Relaxed structures from a DFT study of the fcc Ir(111) / 6.9 N atoms per nm² / fcc Ir(111) junction

They can include metastable forms and reference structures, such as a clean host or a free molecule. Learned potentials proposed many of the starting structures, and made any amorphous part.

The stack (Ir89N4), relaxed in r2SCAN under constraints:
93
Lattice="8.1564 0 0 -4.0782 7.0637 0 0 0 34" pbc="T T F"
Ir 0 1.57 6.5
Ir 2.719 1.57 6.5
Ir 5.438 1.57 6.5
Ir -1.359 3.924 6.5
Ir 1.359 3.924 6.5
Ir 4.078 3.924 6.5
Ir -2.719 6.279 6.5
Ir 0 6.279 6.5
Ir 2.719 6.279 6.5
Ir 1.359 0.785 8.72
Ir 4.078 0.785 8.72
Ir 6.797 0.785 8.72
Ir 0 3.139 8.72
Ir 2.719 3.139 8.72
Ir 5.438 3.139 8.72
Ir -1.359 5.494 8.72
Ir 1.359 5.494 8.72
Ir 4.078 5.494 8.72
Ir 2.713 0.009 10.922
Ir 5.442 0.008 10.923
Ir 1.364 2.345 10.922
Ir 6.789 2.345 10.923
Ir 4.077 2.354 10.9
Ir -0.001 4.708 10.922
Ir 2.728 4.709 10.923
Ir 5.426 4.707 10.923
Ir 4.077 7.063 10.9
Ir -0.003 1.557 13.14
Ir -1.388 3.908 13.122
Ir 1.383 3.907 13.121
Ir -2.732 6.282 13.14
Ir -0.003 6.308 13.121
Ir 2.727 6.284 13.139
Ir 2.729 1.575 13.164
Ir 5.42 1.577 13.166
Ir 4.075 3.906 13.166
Ir -0.002 3.162 15.252
Ir -1.341 5.481 15.252
Ir 1.334 5.479 15.251
Ir 1.489 0.86 15.412
Ir 6.664 0.858 15.412
Ir 4.075 5.342 15.412
Ir 4.077 0.78 15.525
Ir 2.714 3.141 15.525
Ir 5.439 3.14 15.527
N 4.076 7.063 16.287
N -0.001 3.104 17.13
N -1.39 5.51 17.13
N 1.39 5.511 17.129
Ir 4.078 2.354 17.897
Ir 2.764 0.095 18.007
Ir 5.391 0.095 18.008
Ir 1.464 2.346 18.007
Ir 6.691 2.346 18.009
Ir 2.778 4.621 18.008
Ir 5.377 4.621 18.009
Ir 4.076 7.063 18.202
Ir -1.358 3.925 20.247
Ir 1.355 3.924 20.247
Ir -0.002 6.275 20.247
Ir -0.002 1.609 20.252
Ir 2.727 1.575 20.261
Ir 5.426 1.575 20.264
Ir 4.077 3.912 20.264
Ir -2.685 6.257 20.252
Ir 2.681 6.257 20.251
Ir 1.364 0.788 22.469
Ir 4.076 0.784 22.494
Ir 6.789 0.787 22.468
Ir -0.002 3.148 22.469
Ir 2.717 3.138 22.494
Ir 5.434 3.137 22.495
Ir -1.353 5.488 22.469
Ir 1.349 5.488 22.468
Ir 4.076 5.487 22.468
Ir 1.356 2.353 24.675
Ir 4.075 2.353 24.675
Ir 6.794 2.353 24.675
Ir -0.003 4.707 24.675
Ir 2.715 4.707 24.675
Ir 5.434 4.707 24.675
Ir -1.363 7.062 24.675
Ir 1.356 7.062 24.675
Ir 4.075 7.062 24.675
Ir -0.003 1.568 26.895
Ir 2.715 1.568 26.895
Ir 5.434 1.568 26.895
Ir -1.363 3.922 26.895
Ir 1.356 3.922 26.895
Ir 4.075 3.922 26.895
Ir -2.722 6.277 26.895
Ir -0.003 6.277 26.895
Ir 2.715 6.277 26.895

The stack (Ir89N4), relaxed in r2SCAN under constraints:
93
Lattice="8.1564 0 0 -4.0782 7.0637 0 0 0 34" pbc="T T F"
Ir 0 1.57 6.5
Ir 2.719 1.57 6.5
Ir 5.438 1.57 6.5
Ir -1.359 3.924 6.5
Ir 1.359 3.924 6.5
Ir 4.078 3.924 6.5
Ir -2.719 6.279 6.5
Ir 0 6.279 6.5
Ir 2.719 6.279 6.5
Ir 1.359 0.785 8.72
Ir 4.078 0.785 8.72
Ir 6.797 0.785 8.72
Ir 0 3.139 8.72
Ir 2.719 3.139 8.72
Ir 5.438 3.139 8.72
Ir -1.359 5.494 8.72
Ir 1.359 5.494 8.72
Ir 4.078 5.494 8.72
Ir 2.719 0 10.9
Ir 5.436 0 10.902
Ir 6.789 2.35 10.927
Ir 1.364 2.351 10.927
Ir 4.077 2.353 10.902
Ir -0.001 4.715 10.927
Ir 2.726 4.713 10.927
Ir 5.428 4.713 10.927
Ir 4.077 7.053 10.927
Ir -0.002 1.528 13.144
Ir 2.726 1.563 13.132
Ir 5.425 1.563 13.135
Ir -1.396 3.944 13.144
Ir 1.393 3.944 13.145
Ir 4.077 3.926 13.149
Ir -2.723 6.276 13.149
Ir -0.002 6.289 13.132
Ir 2.719 6.277 13.149
Ir -0.002 3.139 15.194
Ir 1.462 0.792 15.387
Ir 6.689 0.792 15.389
Ir 2.762 3.043 15.388
Ir 5.389 3.042 15.389
Ir -1.302 5.58 15.387
Ir 1.297 5.58 15.388
Ir 4.075 0.783 15.499
N -0.002 0.033 16.266
N -2.691 4.691 16.266
N 2.685 4.69 16.267
N -0.002 3.138 17.109
Ir 4.076 2.358 17.871
Ir -1.364 7.061 17.869
Ir 1.361 7.06 17.871
Ir 1.489 2.279 17.984
Ir 6.664 2.278 17.984
Ir -0.001 4.859 17.984
Ir 2.74 4.722 18.145
Ir 5.415 4.72 18.144
Ir 4.077 7.039 18.144
Ir 2.733 1.561 20.23
Ir 5.424 1.562 20.232
Ir -0.001 6.295 20.23
Ir 0 1.581 20.256
Ir -1.35 3.919 20.256
Ir 1.348 3.918 20.256
Ir 4.078 3.893 20.274
Ir -2.694 6.293 20.274
Ir 2.691 6.294 20.274
Ir 1.363 0.792 22.473
Ir 4.076 0.783 22.495
Ir 6.789 0.792 22.473
Ir -0.002 3.138 22.495
Ir 2.711 3.13 22.473
Ir 5.44 3.129 22.474
Ir -1.351 5.494 22.473
Ir 1.347 5.492 22.473
Ir 4.076 5.493 22.474
Ir 1.356 2.353 24.675
Ir 4.075 2.353 24.675
Ir 6.794 2.353 24.675
Ir -0.003 4.707 24.675
Ir 2.715 4.707 24.675
Ir 5.434 4.707 24.675
Ir -1.363 7.062 24.675
Ir 1.356 7.062 24.675
Ir 4.075 7.062 24.675
Ir -0.003 1.568 26.895
Ir 2.715 1.568 26.895
Ir 5.434 1.568 26.895
Ir -1.363 3.922 26.895
Ir 1.356 3.922 26.895
Ir 4.075 3.922 26.895
Ir -2.722 6.277 26.895
Ir -0.003 6.277 26.895
Ir 2.715 6.277 26.895

The stack (Ir89N4), relaxed in r2SCAN under constraints:
93
Lattice="8.1564 0 0 -4.0782 7.0637 0 0 0 34" pbc="T T F"
Ir 0 1.57 6.5
Ir 2.719 1.57 6.5
Ir 5.438 1.57 6.5
Ir -1.359 3.924 6.5
Ir 1.359 3.924 6.5
Ir 4.078 3.924 6.5
Ir -2.719 6.279 6.5
Ir 0 6.279 6.5
Ir 2.719 6.279 6.5
Ir 1.359 0.785 8.72
Ir 4.078 0.785 8.72
Ir 6.797 0.785 8.72
Ir 0 3.139 8.72
Ir 2.719 3.139 8.72
Ir 5.438 3.139 8.72
Ir -1.359 5.494 8.72
Ir 1.359 5.494 8.72
Ir 4.078 5.494 8.72
Ir 0.017 0.01 10.912
Ir 2.718 0.009 10.913
Ir 5.42 0.008 10.911
Ir 1.367 2.35 10.913
Ir 4.067 2.348 10.913
Ir 6.796 2.354 10.933
Ir -0.002 4.708 10.932
Ir 2.717 4.69 10.911
Ir 5.437 4.709 10.933
Ir 0.014 1.564 13.136
Ir 5.42 1.563 13.136
Ir 1.369 3.912 13.136
Ir 4.064 3.912 13.136
Ir -2.717 6.293 13.136
Ir -0.006 6.294 13.136
Ir 2.717 6.278 13.053
Ir 2.715 1.567 13.178
Ir -1.362 3.923 13.166
Ir 6.796 0.758 15.26
Ir 1.381 5.506 15.26
Ir 4.055 5.507 15.26
Ir 0.113 3.073 15.379
Ir 5.32 3.071 15.379
Ir -1.36 5.624 15.379
Ir 1.359 0.784 15.617
Ir 4.077 0.782 15.613
Ir 2.716 3.14 15.613
N -1.364 3.922 16.308
N 6.792 0.848 17.14
N 1.3 5.46 17.14
N 4.131 5.458 17.14
Ir 2.713 1.567 18.007
Ir 0.095 1.568 18.059
Ir 5.332 1.568 18.057
Ir 1.403 3.834 18.056
Ir 4.024 3.834 18.057
Ir -2.673 6.362 18.059
Ir -0.057 6.361 18.056
Ir -1.363 3.922 18.226
Ir 2.715 0.008 20.315
Ir 1.364 2.347 20.315
Ir 4.066 2.347 20.313
Ir 6.794 2.317 20.293
Ir 0.026 4.724 20.293
Ir 2.715 4.707 20.291
Ir 5.404 4.726 20.293
Ir 1.356 7.062 20.291
Ir 4.073 7.061 20.291
Ir 1.356 0.783 22.547
Ir 4.076 0.782 22.545
Ir 6.794 0.773 22.509
Ir 0.001 3.135 22.517
Ir 2.715 3.139 22.545
Ir 5.429 3.134 22.518
Ir -1.362 5.497 22.517
Ir 1.366 5.498 22.508
Ir 4.066 5.497 22.509
Ir -0.002 1.569 24.722
Ir 2.717 1.569 24.722
Ir 5.436 1.569 24.722
Ir -1.361 3.923 24.722
Ir 1.357 3.923 24.722
Ir 4.076 3.923 24.722
Ir -2.721 6.278 24.722
Ir -0.002 6.278 24.722
Ir 2.717 6.278 24.722
Ir 1.357 2.353 26.942
Ir 4.076 2.353 26.942
Ir 6.795 2.353 26.942
Ir -0.002 4.708 26.942
Ir 2.717 4.708 26.942
Ir 5.436 4.708 26.942
Ir -1.361 7.063 26.942
Ir 1.357 7.063 26.942
Ir 4.076 7.063 26.942

The stack (Ir90N4), relaxed in r2SCAN under constraints:
94
Lattice="8.1564 0 0 -4.0782 7.0637 0 0 0 34" pbc="T T F"
Ir 0 1.57 6.5
Ir 2.719 1.57 6.5
Ir 5.438 1.57 6.5
Ir -1.359 3.924 6.5
Ir 1.359 3.924 6.5
Ir 4.078 3.924 6.5
Ir -2.719 6.279 6.5
Ir 0 6.279 6.5
Ir 2.719 6.279 6.5
Ir 1.359 0.785 8.72
Ir 4.078 0.785 8.72
Ir 6.797 0.785 8.72
Ir 0 3.139 8.72
Ir 2.719 3.139 8.72
Ir 5.438 3.139 8.72
Ir -1.359 5.494 8.72
Ir 1.359 5.494 8.72
Ir 4.078 5.494 8.72
Ir 5.447 0.005 10.894
Ir 8.146 0.004 10.895
Ir 6.796 2.344 10.895
Ir 1.352 2.35 10.939
Ir 4.083 2.351 10.94
Ir -2.715 4.711 10.925
Ir -0.005 4.711 10.926
Ir 2.718 4.715 10.94
Ir -1.361 7.059 10.926
Ir -1.361 3.899 13.101
Ir -2.741 6.29 13.101
Ir 0.017 6.289 13.099
Ir -0.01 1.564 13.157
Ir 2.719 1.553 13.158
Ir 5.445 1.564 13.154
Ir 1.345 3.933 13.158
Ir 4.089 3.931 13.158
Ir 2.718 6.288 13.154
Ir 2.716 3.138 15.252
Ir -1.36 5.494 15.254
Ir 1.255 0.83 15.462
Ir 4.173 0.829 15.456
Ir 6.792 0.782 15.502
Ir -0.014 3.027 15.461
Ir 5.443 3.027 15.461
Ir 1.445 5.554 15.457
Ir 3.983 5.556 15.461
N 2.715 0.019 16.438
N 0.015 4.697 16.438
N 5.419 4.699 16.437
N 2.718 3.139 17.174
Ir 5.443 0.003 18.052
Ir 8.148 0.003 18.056
Ir 1.239 2.285 18.093
Ir 4.197 2.285 18.092
Ir 6.795 2.346 18.056
Ir 2.718 4.846 18.093
Ir -2.703 4.718 18.349
Ir -0.018 4.718 18.35
Ir -1.36 7.044 18.35
Ir -0.011 1.563 20.374
Ir 2.718 1.596 20.427
Ir 5.45 1.562 20.37
Ir -1.36 3.891 20.442
Ir 1.382 3.91 20.427
Ir 4.054 3.91 20.426
Ir -2.748 6.295 20.442
Ir 0.027 6.294 20.442
Ir 2.718 6.293 20.37
Ir 1.35 0.794 22.634
Ir 4.085 0.794 22.633
Ir 0.003 3.127 22.634
Ir 5.43 3.127 22.633
Ir -1.362 5.493 22.631
Ir 1.371 5.495 22.633
Ir 4.063 5.493 22.633
Ir 6.795 0.783 22.654
Ir 2.717 3.138 22.66
Ir 1.356 2.353 24.837
Ir 4.075 2.353 24.837
Ir 6.794 2.353 24.837
Ir -0.003 4.707 24.837
Ir 2.716 4.707 24.837
Ir 5.434 4.707 24.837
Ir -1.363 7.062 24.837
Ir 1.356 7.062 24.837
Ir 4.075 7.062 24.837
Ir -0.003 1.568 27.057
Ir 2.715 1.568 27.057
Ir 5.434 1.568 27.057
Ir -1.363 3.922 27.057
Ir 1.356 3.922 27.057
Ir 4.075 3.922 27.057
Ir -2.722 6.277 27.057
Ir -0.003 6.277 27.057
Ir 2.715 6.277 27.057

The stack (Ir90N4), relaxed in r2SCAN under constraints:
94
Lattice="8.1564 0 0 -4.0782 7.0637 0 0 0 34" pbc="T T F"
Ir 0 1.57 6.5
Ir 2.719 1.57 6.5
Ir 5.438 1.57 6.5
Ir -1.359 3.924 6.5
Ir 1.359 3.924 6.5
Ir 4.078 3.924 6.5
Ir -2.719 6.279 6.5
Ir 0 6.279 6.5
Ir 2.719 6.279 6.5
Ir 1.359 0.785 8.72
Ir 4.078 0.785 8.72
Ir 6.797 0.785 8.72
Ir 0 3.139 8.72
Ir 2.719 3.139 8.72
Ir 5.438 3.139 8.72
Ir -1.359 5.494 8.72
Ir 1.359 5.494 8.72
Ir 4.078 5.494 8.72
Ir -1.36 2.36 10.918
Ir 1.348 2.364 10.92
Ir 4.086 2.362 10.92
Ir 0.008 4.702 10.931
Ir 2.714 4.713 10.898
Ir 5.43 4.704 10.928
Ir -1.356 7.058 10.929
Ir 1.363 7.056 10.89
Ir 4.072 7.057 10.937
Ir -0.019 1.579 13.141
Ir 2.706 1.595 13.111
Ir 5.449 1.563 13.099
Ir -1.363 3.92 13.15
Ir 4.058 3.929 13.133
Ir 0.007 6.257 13.133
Ir 1.362 3.929 13.185
Ir -2.72 6.254 13.153
Ir 2.703 6.267 13.155
Ir 1.375 0.786 15.224
Ir 4.07 0.789 15.208
Ir 6.796 0.67 15.432
Ir 5.344 3.108 15.363
Ir 2.709 3.124 15.478
Ir 0.137 3.219 15.494
Ir 1.394 5.499 15.518
Ir 3.991 5.529 15.451
Ir -1.216 5.564 15.46
N -1.327 2.346 16.401
N -2.671 4.756 16.416
N 1.373 0.792 17.141
N 4.128 0.832 17.127
Ir 1.395 2.498 18.045
Ir 2.739 4.725 18.023
Ir 4.103 2.498 18.081
Ir 0.026 4.675 18.059
Ir 1.468 6.989 18.091
Ir 4.015 6.989 18.111
Ir -1.305 6.949 18.181
Ir -1.331 2.352 18.318
Ir -2.676 4.686 18.334
Ir 0.053 1.539 20.4
Ir 2.751 1.549 20.39
Ir 5.453 1.539 20.389
Ir -1.298 3.91 20.431
Ir 1.396 3.913 20.353
Ir 4.091 3.904 20.407
Ir 0.05 6.246 20.409
Ir 2.751 6.244 20.389
Ir -2.695 6.27 20.442
Ir 1.4 0.77 22.623
Ir 4.11 0.759 22.614
Ir 6.827 0.757 22.604
Ir 0.048 3.118 22.62
Ir 2.741 3.124 22.61
Ir 5.465 3.121 22.611
Ir -1.323 5.486 22.622
Ir 1.4 5.473 22.643
Ir 4.102 5.475 22.652
Ir -1.327 2.335 24.821
Ir 1.392 2.335 24.821
Ir 4.111 2.335 24.821
Ir -2.686 4.69 24.821
Ir 0.033 4.69 24.821
Ir 2.752 4.69 24.821
Ir -4.045 7.044 24.821
Ir -1.327 7.044 24.821
Ir 1.392 7.044 24.821
Ir 0.033 1.55 27.041
Ir 2.752 1.55 27.041
Ir 5.47 1.55 27.041
Ir -1.327 3.905 27.041
Ir 1.392 3.905 27.041
Ir 4.111 3.905 27.041
Ir -2.686 6.259 27.041
Ir 0.033 6.259 27.041
Ir 2.752 6.259 27.041

The stack (Ir90N4), relaxed in r2SCAN under constraints:
94
Lattice="8.1564 0 0 -4.0782 7.0637 0 0 0 34" pbc="T T F"
Ir 0 1.57 6.5
Ir 2.719 1.57 6.5
Ir 5.438 1.57 6.5
Ir -1.359 3.924 6.5
Ir 1.359 3.924 6.5
Ir 4.078 3.924 6.5
Ir -2.719 6.279 6.5
Ir 0 6.279 6.5
Ir 2.719 6.279 6.5
Ir 1.359 0.785 8.72
Ir 4.078 0.785 8.72
Ir 6.797 0.785 8.72
Ir 0 3.139 8.72
Ir 2.719 3.139 8.72
Ir 5.438 3.139 8.72
Ir -1.359 5.494 8.72
Ir 1.359 5.494 8.72
Ir 4.078 5.494 8.72
Ir 5.445 0.004 10.891
Ir 8.147 0.004 10.892
Ir 6.795 2.344 10.892
Ir 1.354 2.352 10.937
Ir 4.081 2.351 10.938
Ir -2.717 4.71 10.929
Ir -0.004 4.709 10.93
Ir 2.717 4.713 10.938
Ir -1.361 7.06 10.93
Ir -0.008 1.565 13.15
Ir 5.443 1.565 13.147
Ir -1.361 3.9 13.1
Ir -2.741 6.29 13.1
Ir 0.016 6.288 13.098
Ir 2.717 6.286 13.147
Ir 2.719 1.555 13.168
Ir 1.347 3.932 13.168
Ir 4.087 3.929 13.168
Ir 2.717 3.138 15.283
Ir -1.36 5.493 15.26
Ir 4.172 0.823 15.45
Ir 1.439 5.556 15.45
Ir 1.258 0.824 15.453
Ir 6.793 0.783 15.454
Ir -0.017 3.032 15.453
Ir 5.449 3.031 15.452
Ir 3.99 5.558 15.452
N 2.715 0.025 16.447
N 0.02 4.694 16.447
N 5.412 4.694 16.445
N 2.716 3.138 17.213
Ir 5.446 0.005 17.97
Ir 8.144 0.003 17.973
Ir 6.794 2.343 17.975
Ir 1.245 2.288 18.158
Ir 4.187 2.29 18.161
Ir 2.717 4.836 18.161
Ir -2.706 4.717 18.362
Ir -0.017 4.717 18.363
Ir -1.361 7.046 18.363
Ir 1.331 0.787 20.444
Ir 4.1 0.787 20.444
Ir 6.792 0.782 20.395
Ir -0.013 3.114 20.444
Ir 2.715 3.137 20.386
Ir 5.442 3.114 20.443
Ir 1.372 5.512 20.444
Ir 4.058 5.511 20.444
Ir -1.363 5.492 20.517
Ir 2.716 1.57 22.639
Ir 1.359 3.922 22.639
Ir 4.073 3.921 22.639
Ir -0.014 1.562 22.668
Ir 5.444 1.563 22.667
Ir -1.363 3.906 22.662
Ir -2.736 6.285 22.662
Ir 0.012 6.286 22.662
Ir 2.716 6.288 22.667
Ir 2.717 -0.001 24.856
Ir 5.436 -0.001 24.856
Ir 8.155 -0.001 24.856
Ir 1.358 2.354 24.856
Ir 4.077 2.354 24.856
Ir 6.796 2.354 24.856
Ir -0.001 4.709 24.856
Ir 2.717 4.709 24.856
Ir 5.436 4.709 24.856
Ir 1.358 0.784 27.076
Ir 4.077 0.784 27.076
Ir 6.796 0.784 27.076
Ir -0.001 3.139 27.076
Ir 2.717 3.139 27.076
Ir 5.436 3.139 27.076
Ir -1.361 5.493 27.076
Ir 1.358 5.493 27.076
Ir 4.077 5.493 27.076

The stack (Ir89N4), relaxed in r2SCAN under constraints:
93
Lattice="8.1564 0 0 -4.0782 7.0637 0 0 0 34" pbc="T T F"
Ir 0 1.57 6.5
Ir 2.719 1.57 6.5
Ir 5.438 1.57 6.5
Ir -1.359 3.924 6.5
Ir 1.359 3.924 6.5
Ir 4.078 3.924 6.5
Ir -2.719 6.279 6.5
Ir 0 6.279 6.5
Ir 2.719 6.279 6.5
Ir 1.359 0.785 8.72
Ir 4.078 0.785 8.72
Ir 6.797 0.785 8.72
Ir 0 3.139 8.72
Ir 2.719 3.139 8.72
Ir 5.438 3.139 8.72
Ir -1.359 5.494 8.72
Ir 1.359 5.494 8.72
Ir 4.078 5.494 8.72
Ir 5.438 0.001 10.905
Ir 8.154 0.002 10.906
Ir 1.356 2.353 10.905
Ir 4.079 2.354 10.905
Ir 6.796 2.354 10.923
Ir -0.003 4.707 10.906
Ir 2.718 4.709 10.885
Ir 5.438 4.707 10.906
Ir 2.719 0 10.96
Ir 0.052 1.538 13.139
Ir 5.382 1.538 13.141
Ir 1.366 3.928 13.125
Ir 4.069 3.928 13.123
Ir -1.361 3.985 13.139
Ir 2.717 6.269 13.123
Ir 2.718 1.58 13.164
Ir -2.727 6.274 13.163
Ir 0.008 6.273 13.164
Ir 6.795 2.354 15.199
Ir 1.405 2.442 15.399
Ir 4.032 2.442 15.399
Ir 0.098 4.705 15.399
Ir 5.339 4.705 15.396
Ir 1.412 6.98 15.399
Ir 4.026 6.98 15.396
Ir 2.719 4.709 15.468
N 1.297 0.819 16.317
N 4.136 0.818 16.316
N -1.361 5.423 16.317
N 6.796 2.354 17.113
Ir 2.716 3.136 17.849
Ir 1.355 5.493 17.849
Ir 4.075 5.492 17.847
Ir 6.793 0.657 18.058
Ir 0.108 3.202 18.058
Ir 5.325 3.2 18.058
Ir 1.378 0.769 18.195
Ir 4.052 0.77 18.194
Ir -1.364 5.518 18.195
Ir 1.368 2.365 20.312
Ir 4.064 2.365 20.311
Ir 6.795 2.353 20.282
Ir 0.013 4.712 20.312
Ir 2.717 4.708 20.272
Ir 5.418 4.711 20.311
Ir 1.361 7.046 20.311
Ir 4.07 7.045 20.311
Ir -1.362 7.062 20.4
Ir -0.005 1.567 22.513
Ir 2.715 1.587 22.537
Ir 5.434 1.568 22.514
Ir -1.364 3.921 22.513
Ir 1.366 3.928 22.536
Ir 4.065 3.927 22.534
Ir -2.741 6.266 22.537
Ir 0.013 6.267 22.537
Ir 2.714 6.266 22.534
Ir 1.354 0.782 24.728
Ir 4.073 0.782 24.728
Ir 6.792 0.782 24.728
Ir -0.005 3.136 24.728
Ir 2.713 3.136 24.728
Ir 5.432 3.136 24.728
Ir -1.365 5.491 24.728
Ir 1.354 5.491 24.728
Ir 4.073 5.491 24.728
Ir 1.354 2.351 26.948
Ir 4.073 2.351 26.948
Ir 6.792 2.351 26.948
Ir -0.005 4.706 26.948
Ir 2.713 4.706 26.948
Ir 5.432 4.706 26.948
Ir -1.365 7.061 26.948
Ir 1.354 7.061 26.948
Ir 4.073 7.061 26.948

The stack (Ir90N4), relaxed in r2SCAN under constraints:
94
Lattice="8.1564 0 0 -4.0782 7.0637 0 0 0 34" pbc="T T F"
Ir 0 1.57 6.5
Ir 2.719 1.57 6.5
Ir 5.438 1.57 6.5
Ir -1.359 3.924 6.5
Ir 1.359 3.924 6.5
Ir 4.078 3.924 6.5
Ir -2.719 6.279 6.5
Ir 0 6.279 6.5
Ir 2.719 6.279 6.5
Ir 1.359 0.785 8.72
Ir 4.078 0.785 8.72
Ir 6.797 0.785 8.72
Ir 0 3.139 8.72
Ir 2.719 3.139 8.72
Ir 5.438 3.139 8.72
Ir -1.359 5.494 8.72
Ir 1.359 5.494 8.72
Ir 4.078 5.494 8.72
Ir 2.73 0.002 10.931
Ir 5.427 0.004 10.927
Ir 4.081 2.343 10.931
Ir -1.359 2.355 10.89
Ir 1.354 2.356 10.932
Ir -0.003 4.706 10.89
Ir 2.721 4.711 10.925
Ir 5.43 4.711 10.924
Ir 4.077 7.059 10.927
Ir -0.011 1.551 13.141
Ir 5.454 1.57 13.137
Ir -1.357 3.921 13.102
Ir 1.368 3.939 13.142
Ir 4.077 3.901 13.14
Ir -2.703 6.286 13.14
Ir 0.008 6.26 13.138
Ir 2.72 1.567 13.166
Ir 2.701 6.288 13.155
Ir -0.022 3.15 15.239
Ir 4.075 5.493 15.235
Ir 4.195 0.714 15.384
Ir 1.234 0.857 15.447
Ir 2.591 3.207 15.448
Ir 5.525 3.179 15.411
Ir -1.352 5.395 15.41
Ir 6.817 0.75 15.524
Ir 1.397 5.489 15.519
N 2.666 0.002 16.393
N 4.048 2.394 16.393
N -0.003 3.138 17.172
N 4.128 5.464 17.153
Ir 1.361 7.06 17.893
Ir 0.008 0.104 18.067
Ir 1.46 2.294 18.122
Ir 6.684 2.256 18.077
Ir -2.571 4.621 18.069
Ir 2.631 4.647 18.067
Ir 0.027 4.85 18.079
Ir 2.74 0.006 18.31
Ir 4.081 2.327 18.31
Ir 2.723 6.274 20.335
Ir 5.46 1.537 20.38
Ir 0.007 1.569 20.364
Ir 2.722 1.565 20.425
Ir -1.338 3.909 20.352
Ir 1.364 3.914 20.364
Ir 4.092 3.942 20.375
Ir -2.729 6.254 20.375
Ir 0.036 6.27 20.38
Ir 1.361 0.77 22.594
Ir 4.096 0.772 22.628
Ir 6.817 0.773 22.586
Ir 0.011 3.129 22.614
Ir 2.73 3.139 22.595
Ir 5.457 3.123 22.581
Ir -1.34 5.481 22.581
Ir 1.376 5.477 22.587
Ir 4.084 5.485 22.596
Ir -1.348 2.343 24.794
Ir 1.371 2.343 24.794
Ir 4.09 2.343 24.794
Ir -2.707 4.697 24.794
Ir 0.012 4.697 24.794
Ir 2.73 4.697 24.794
Ir -4.067 7.052 24.794
Ir -1.348 7.052 24.794
Ir 1.371 7.052 24.794
Ir 0.012 1.558 27.014
Ir 2.73 1.558 27.014
Ir 5.449 1.558 27.014
Ir -1.348 3.912 27.014
Ir 1.371 3.912 27.014
Ir 4.09 3.912 27.014
Ir -2.707 6.267 27.014
Ir 0.012 6.267 27.014
Ir 2.73 6.267 27.014

The stack (Ir90N4), relaxed in r2SCAN under constraints:
94
Lattice="8.1564 0 0 -4.0782 7.0637 0 0 0 34" pbc="T T F"
Ir 0 1.57 6.5
Ir 2.719 1.57 6.5
Ir 5.438 1.57 6.5
Ir -1.359 3.924 6.5
Ir 1.359 3.924 6.5
Ir 4.078 3.924 6.5
Ir -2.719 6.279 6.5
Ir 0 6.279 6.5
Ir 2.719 6.279 6.5
Ir 1.359 0.785 8.72
Ir 4.078 0.785 8.72
Ir 6.797 0.785 8.72
Ir 0 3.139 8.72
Ir 2.719 3.139 8.72
Ir 5.438 3.139 8.72
Ir -1.359 5.494 8.72
Ir 1.359 5.494 8.72
Ir 4.078 5.494 8.72
Ir 0.012 0.003 10.92
Ir 2.709 0.005 10.927
Ir 1.367 2.346 10.913
Ir 6.794 2.35 10.932
Ir 4.071 2.351 10.922
Ir -2.715 4.715 10.93
Ir -0.002 4.712 10.928
Ir 2.713 4.699 10.912
Ir 1.354 7.05 10.909
Ir 0.017 1.57 13.125
Ir 5.408 1.569 13.129
Ir -1.354 3.927 13.135
Ir 1.362 3.916 13.114
Ir 4.069 3.932 13.106
Ir -0.022 6.3 13.141
Ir 2.738 6.273 13.095
Ir 2.71 1.565 13.168
Ir -2.714 6.286 13.168
Ir 6.772 0.787 15.235
Ir 1.361 5.506 15.225
Ir 5.408 3.092 15.303
Ir 0.072 3.092 15.401
Ir 4.087 5.657 15.449
Ir 2.644 3.091 15.453
Ir -1.358 5.653 15.48
Ir 4.092 0.777 15.573
Ir 1.374 0.829 15.692
N -1.356 3.941 16.408
N 4.065 3.992 16.428
N 6.764 0.849 17.161
N 1.349 5.489 17.15
Ir 2.707 1.582 18.121
Ir 1.376 3.822 18.145
Ir -2.696 6.273 18.135
Ir -0.111 6.357 18.082
Ir 0.103 1.6 18.152
Ir 5.314 1.63 18.152
Ir 2.812 6.253 18.223
Ir -1.357 3.932 18.33
Ir 4.108 3.936 18.353
Ir 2.735 0.013 20.401
Ir 5.457 0.003 20.446
Ir -1.34 2.344 20.426
Ir 1.388 2.358 20.435
Ir 0.036 4.727 20.437
Ir 0.035 0.015 20.453
Ir 4.087 2.348 20.452
Ir -2.689 4.744 20.46
Ir 2.727 4.713 20.483
Ir 0.025 3.144 22.646
Ir 1.385 0.801 22.691
Ir 4.089 0.789 22.651
Ir 6.822 0.793 22.653
Ir 2.733 3.145 22.696
Ir 5.454 3.147 22.659
Ir -1.332 5.513 22.658
Ir 1.378 5.513 22.663
Ir 4.092 5.512 22.658
Ir 0.021 1.581 24.863
Ir 2.739 1.581 24.863
Ir 5.458 1.581 24.863
Ir -1.339 3.936 24.863
Ir 1.38 3.936 24.863
Ir 4.099 3.936 24.863
Ir -2.698 6.29 24.863
Ir 0.021 6.29 24.863
Ir 2.739 6.29 24.863
Ir 0.021 0.012 27.083
Ir 2.739 0.012 27.083
Ir 5.458 0.012 27.083
Ir -1.339 2.366 27.083
Ir 1.38 2.366 27.083
Ir 4.099 2.366 27.083
Ir -2.698 4.721 27.083
Ir 0.021 4.721 27.083
Ir 2.739 4.721 27.083
